Relaxed structures from a DFT study of CO2 adsorbed on bare RuAl(110)

They can include metastable forms and reference structures, such as a clean host or a free molecule. Learned potentials proposed many of the starting structures, and made any amorphous part.

A slab (Al32CO2Ru32), relaxed in r2SCAN+rVV10 with the first 32 atoms held:
67
Lattice="11.9071 0 0 -5.9535 8.4196 0 0 0 23" pbc="T T F"
Al 1.488 0 5
Al 4.465 0 5
Al 7.442 0 5
Al 10.419 0 5
Ru 0 2.105 5
Ru 2.977 2.105 5
Ru 5.954 2.105 5
Ru 8.93 2.105 5
Al -1.488 4.21 5
Al 1.488 4.21 5
Al 4.465 4.21 5
Al 7.442 4.21 5
Ru -2.977 6.315 5
Ru 0 6.315 5
Ru 2.977 6.315 5
Ru 5.954 6.315 5
Ru 0 0 7.105
Ru 2.977 0 7.105
Ru 5.954 0 7.105
Ru 8.93 0 7.105
Al -1.488 2.105 7.105
Al 1.488 2.105 7.105
Al 4.465 2.105 7.105
Al 7.442 2.105 7.105
Ru -2.977 4.21 7.105
Ru 0 4.21 7.105
Ru 2.977 4.21 7.105
Ru 5.954 4.21 7.105
Al -4.465 6.315 7.105
Al -1.488 6.315 7.105
Al 1.488 6.315 7.105
Al 4.465 6.315 7.105
Al 4.463 0 9.188
Al 7.444 0 9.188
Ru 0 2.103 9.192
Ru 2.975 2.107 9.191
Ru 5.952 2.106 9.191
Ru 8.933 2.107 9.19
Al -1.486 4.209 9.191
Al 1.484 4.209 9.188
Al 4.474 4.208 9.202
Al 7.435 4.209 9.209
Ru -2.974 6.31 9.189
Ru 0 6.315 9.192
Ru 2.975 6.31 9.192
Ru 5.952 6.311 9.191
Al -4.463 8.417 9.187
Al 4.463 8.417 9.188
Al 1.486 2.101 11.288
Al 4.461 2.101 11.279
Al 7.446 2.101 11.266
Al 10.421 2.097 11.287
Ru -2.961 4.207 11.292
Ru 0 4.208 11.291
Ru 2.965 4.208 11.279
Ru 5.948 4.207 11.338
Al -4.461 6.313 11.264
Al -1.486 6.318 11.286
Al 1.486 6.316 11.289
Al 4.462 6.315 11.281
Ru -5.951 8.416 11.282
Ru -2.978 8.418 11.289
Ru 0 8.419 11.283
Ru 2.976 8.417 11.288
O 6.078 4.213 13.996
C 7.222 4.205 14.229
O 8.348 4.197 14.502

A slab (Al32CO2Ru32), relaxed in rev-vdW-DF2 with the first 32 atoms held:
67
Lattice="11.9714 0 0 -5.9857 8.465 0 0 0 23.1242" pbc="T T F"
Al 1.496 0 5.027
Al 4.489 0 5.027
Al 7.482 0 5.027
Al 10.475 0 5.027
Ru 0 2.116 5.027
Ru 2.993 2.116 5.027
Ru 5.986 2.116 5.027
Ru 8.978 2.116 5.027
Al -1.496 4.233 5.027
Al 1.496 4.233 5.027
Al 4.489 4.233 5.027
Al 7.482 4.233 5.027
Ru -2.993 6.349 5.027
Ru 0 6.349 5.027
Ru 2.993 6.349 5.027
Ru 5.986 6.349 5.027
Ru 0 0 7.143
Ru 2.993 0 7.143
Ru 5.986 0 7.143
Ru 8.978 0 7.143
Al -1.496 2.116 7.143
Al 1.496 2.116 7.143
Al 4.489 2.116 7.143
Al 7.482 2.116 7.143
Ru -2.993 4.233 7.143
Ru 0 4.233 7.143
Ru 2.993 4.233 7.143
Ru 5.986 4.233 7.143
Al -4.489 6.349 7.143
Al -1.496 6.349 7.143
Al 1.496 6.349 7.143
Al 4.489 6.349 7.143
Al 1.493 0.002 9.227
Al 4.491 0.003 9.224
Ru -0.003 2.125 9.243
Ru 2.987 2.128 9.238
Ru 5.989 2.137 9.245
Ru 8.979 2.113 9.235
Al -1.513 4.234 9.24
Al 1.507 4.232 9.236
Al 7.491 4.233 9.247
Ru -0.002 6.342 9.244
Ru 2.988 6.337 9.238
Ru 5.989 6.328 9.244
Ru -2.993 6.354 9.235
Al 1.494 8.464 9.226
Al 4.494 8.463 9.223
Al 4.484 4.232 9.296
Ru 0.005 0.02 11.322
Ru 8.986 0.009 11.309
Al 4.502 2.068 11.308
Ru 0.013 4.235 11.3
Ru 8.958 4.233 11.343
Al 4.501 6.394 11.306
Ru 0.002 8.443 11.315
Ru -2.993 8.457 11.317
Al -1.499 2.137 11.38
Al 1.507 2.119 11.369
Al 7.484 2.096 11.359
Ru 2.991 4.232 11.436
Al -1.502 6.331 11.379
Al -4.49 6.363 11.355
Al 1.512 6.351 11.375
Ru 5.968 4.231 11.533
C 4.863 4.238 13.245
O 3.641 4.25 13.529
O 5.929 4.223 13.88

A slab (Al32CO2Ru32), relaxed in vdW-DF2 with the first 32 atoms held:
67
Lattice="12.2309 0 0 -6.1155 8.6486 0 0 0 23.6256" pbc="T T F"
Al 1.528 0 5.136
Al 4.586 0 5.136
Al 7.644 0 5.136
Al 10.702 0 5.136
Ru 0 2.162 5.136
Ru 3.058 2.162 5.136
Ru 6.116 2.162 5.136
Ru 9.173 2.162 5.136
Al -1.529 4.324 5.136
Al 1.529 4.324 5.136
Al 4.586 4.324 5.136
Al 7.644 4.324 5.136
Ru -3.058 6.487 5.136
Ru 0 6.487 5.136
Ru 3.058 6.487 5.136
Ru 6.116 6.487 5.136
Ru 0 0 7.298
Ru 3.058 0 7.298
Ru 6.116 0 7.298
Ru 9.173 0 7.298
Al -1.528 2.162 7.298
Al 1.529 2.162 7.298
Al 4.586 2.162 7.298
Al 7.644 2.162 7.298
Ru -3.058 4.324 7.298
Ru 0 4.324 7.298
Ru 3.058 4.324 7.298
Ru 6.116 4.324 7.298
Al -4.586 6.487 7.298
Al -1.528 6.487 7.298
Al 1.529 6.487 7.298
Al 4.586 6.487 7.298
Al 1.525 0.003 9.425
Al 4.587 0.004 9.423
Ru -0.004 2.17 9.44
Ru 3.052 2.179 9.435
Ru 6.119 2.188 9.444
Ru 9.174 2.159 9.432
Al -1.543 4.326 9.438
Al 1.536 4.325 9.437
Al 7.657 4.325 9.436
Ru -3.058 6.492 9.432
Ru -0.003 6.482 9.441
Ru 3.053 6.471 9.434
Ru 6.119 6.461 9.443
Al 1.526 8.647 9.425
Al 4.59 8.647 9.422
Al 4.582 4.324 9.505
Al 4.601 2.102 11.541
Al 4.599 6.546 11.54
Ru 0.006 0.025 11.571
Ru 9.177 0.012 11.56
Al 7.641 2.141 11.599
Al -1.536 2.185 11.624
Al 1.54 2.169 11.612
Ru 0.004 4.327 11.552
Ru 9.139 4.325 11.585
Al -4.592 6.503 11.596
Al -1.538 6.466 11.622
Al 1.545 6.484 11.618
Ru -3.061 8.639 11.567
Ru 0.003 8.622 11.564
Ru 3.059 4.325 11.684
Ru 6.09 4.324 11.801
C 5.009 4.327 13.607
O 3.766 4.334 13.828
O 6.038 4.317 14.295
